Relaxed structures: Al0.75Ga0.25N/In0.125Al0.875N on Al0.875Ga0.125N(10−10)

Each layer is strained to the substrate's lattice, and an alloy is one quasirandom cell.

Bulk Al0.75Ga0.25N, strained in its (10-10) plane (12 Al, 4 Ga and 16 N atoms), relaxed in r2SCAN+rVV10:
32
Lattice="9.992 0 0 0 6.224 0 0 -3.112 5.4198" pbc="T T T"
N 0.689 1.559 0.903
Al 3.729 1.556 0.9
N 5.631 1.556 0.896
Ga 8.731 1.558 0.904
N 0.701 4.665 0.905
Al 3.717 4.668 0.903
N 5.609 4.669 0.936
Ga 8.746 4.664 0.913
Al 1.245 0.002 1.81
N 3.126 0.003 1.77
Al 6.216 0.001 1.802
N 8.101 -0.001 1.847
Al 1.256 3.11 1.813
N 3.148 3.109 1.811
Al 6.202 3.112 1.81
N 8.089 3.112 1.851
N 0.645 -0.003 3.608
Ga 3.725 -0.002 3.612
N 5.663 -0.033 3.593
Al 8.737 -0.007 3.61
N 0.642 3.115 3.604
Al 3.721 3.114 3.612
N 5.605 3.148 3.594
Al 8.74 3.117 3.609
Al 1.233 -1.559 4.514
N 3.116 -1.591 4.54
Al 6.228 -1.561 4.518
N 8.123 -1.559 4.481
Al 1.229 1.558 4.512
N 3.119 1.59 4.536
Ga 6.234 1.563 4.519
N 8.183 1.558 4.483

Bulk In0.125Al0.875N, strained in its (10-10) plane (In0.125Al0.875N), relaxed in r2SCAN+rVV10:
{"group": "Cm", "cell": {"a": 11.036, "b": 6.224, "c": 9.992, "beta": 90.0}, "sites": [["Al", "2a", 0.1638, 0, 0.6277], ["Al", "2a", 0.1657, 0.5, 0.1219], ["Al", "2a", 0.1674, 0.5, 0.6224], ["Al", "2a", 0.3319, 0.5, 0.8734], ["Al", "2a", 0.3348, 0.5, 0.3701], ["Al", "2a", 0.3348, 0, 0.8673], ["Al", "4b", 0.0816, 0.2521, 0.3776], ["Al", "4b", 0.0824, 0.2539, 0.8692], ["Al", "4b", 0.4166, 0.2541, 0.6287], ["Al", "4b", 0.4188, 0.2516, 0.1171], ["In", "2a", 0.167, 0, 0.1203], ["In", "2a", 0.3364, 0, 0.3786], ["N", "2a", 0.1549, 0, 0.3304], ["N", "2a", 0.1661, 0, 0.8178], ["N", "2a", 0.1676, 0.5, 0.3151], ["N", "2a", 0.169, 0.5, 0.8104], ["N", "2a", 0.3307, 0.5, 0.0629], ["N", "2a", 0.3317, 0, 0.5897], ["N", "2a", 0.3325, 0.5, 0.5618], ["N", "2a", 0.3463, 0, 0.0566], ["N", "4b", 0.0767, 0.2716, 0.055], ["N", "4b", 0.0804, 0.2519, 0.5679], ["N", "4b", 0.4176, 0.2544, 0.8155], ["N", "4b", 0.4256, 0.2696, 0.3057]]}

A superlattice of the two layers (52 Al, 8 Ga, 4 In and 64 N atoms), relaxed in r2SCAN:
128
Lattice="9.992 0 0 0 6.224 0 0 0 21.8753" pbc="T T T"
N 5.619 4.672 0.85
N 0.674 1.541 0.939
Al 3.716 1.534 0.918
N 5.621 1.553 0.859
Ga 8.722 1.55 0.895
N 0.673 4.683 0.938
Al 3.716 4.691 0.915
Ga 8.722 4.674 0.892
N 3.122 0 1.812
N 8.082 0 1.846
Al 1.242 3.113 1.813
N 3.143 3.113 1.801
Al 6.189 3.117 1.776
N 8.076 3.112 1.834
Al 1.238 6.223 1.843
Al 6.203 6.22 1.779
N 0.633 3.115 3.606
Al 3.711 3.116 3.61
Al 8.729 3.118 3.6
N 5.596 3.151 3.572
N 0.631 6.221 3.626
Ga 3.723 6.22 3.637
N 5.659 6.188 3.58
Al 8.724 6.217 3.611
Al 1.22 1.558 4.514
N 3.113 1.594 4.541
Ga 6.226 1.565 4.508
N 8.173 1.56 4.484
N 3.108 4.629 4.547
Al 1.222 4.665 4.517
Al 6.222 4.661 4.512
N 8.114 4.663 4.483
N 0.691 1.549 6.32
Al 3.714 1.554 6.325
Ga 8.734 1.552 6.34
N 0.68 4.675 6.318
Al 3.725 4.669 6.322
N 5.627 4.669 6.315
Ga 8.721 4.671 6.332
N 5.605 1.555 6.355
Al 6.196 -0.001 7.241
Al 1.24 3.114 7.205
N 3.123 3.115 7.181
Al 6.211 3.113 7.225
Al 1.248 6.222 7.233
N 3.144 6.221 7.238
N 8.084 -0.001 7.295
N 8.091 3.112 7.279
N 0.642 0.002 9.029
Al 3.71 0.003 9.047
N 5.601 0.035 9.035
N 0.636 3.11 8.975
Ga 3.723 3.11 9.017
N 5.663 3.079 9.022
Al 8.732 3.106 9.046
Al 8.736 0.005 9.062
Al 1.216 1.582 9.907
Al 6.241 1.554 9.95
Al 1.214 4.642 9.907
N 3.11 1.538 9.961
N 8.127 1.557 9.952
N 3.116 4.686 9.958
Ga 6.247 4.671 9.953
N 8.188 4.665 9.957
N 0.561 1.711 11.648
Al 3.784 1.591 11.717
N 0.576 4.517 11.655
Al 3.775 4.633 11.723
N 5.683 1.569 11.764
Al 8.693 1.59 11.756
Al 8.708 4.633 11.766
N 5.664 4.655 11.815
N 3.288 0.003 12.49
In 1.192 0.006 12.65
Al 6.289 0.004 12.671
N 8.195 0 12.677
Al 1.232 3.11 12.666
N 3.154 3.108 12.695
Al 6.233 3.107 12.72
N 8.113 3.111 12.722
In 3.778 0 14.507
N 5.891 0.002 14.513
Al 8.683 0 14.539
N 0.639 3.111 14.487
Al 3.711 3.111 14.536
N 5.625 3.109 14.529
Al 8.739 3.111 14.512
N 0.584 0 14.65
Al 6.288 1.579 15.447
N 8.158 1.581 15.447
Al 6.287 4.645 15.443
N 8.158 4.642 15.446
Al 1.186 1.567 15.462
N 3.068 1.671 15.528
N 3.069 4.552 15.526
Al 1.186 4.656 15.46
N 0.564 1.431 17.209
N 5.679 1.547 17.247
N 5.679 4.677 17.245
N 0.564 4.793 17.208
Al 3.777 1.545 17.255
Al 8.698 1.533 17.26
Al 3.777 4.678 17.254
Al 8.697 4.691 17.259
N 3.299 3.112 18.075
Al 1.228 0 18.183
N 3.154 0 18.198
Al 6.226 0 18.192
N 8.106 0 18.2
In 1.2 3.112 18.244
Al 6.279 3.112 18.164
N 8.185 3.112 18.185
N 0.63 0 20.003
Al 3.709 0 20.035
N 5.618 0 20.004
Al 8.732 0 19.987
N 5.89 3.112 20.011
Al 8.671 3.111 20.045
In 3.785 3.112 20.088
N 0.571 3.112 20.252
Al 6.267 1.525 20.941
N 8.14 1.523 20.912
Al 6.268 4.699 20.936
N 8.14 4.701 20.91
N 3.063 1.418 21.048
Al 1.189 1.516 21.01
Al 1.188 4.708 21.009
N 3.061 4.806 21.046
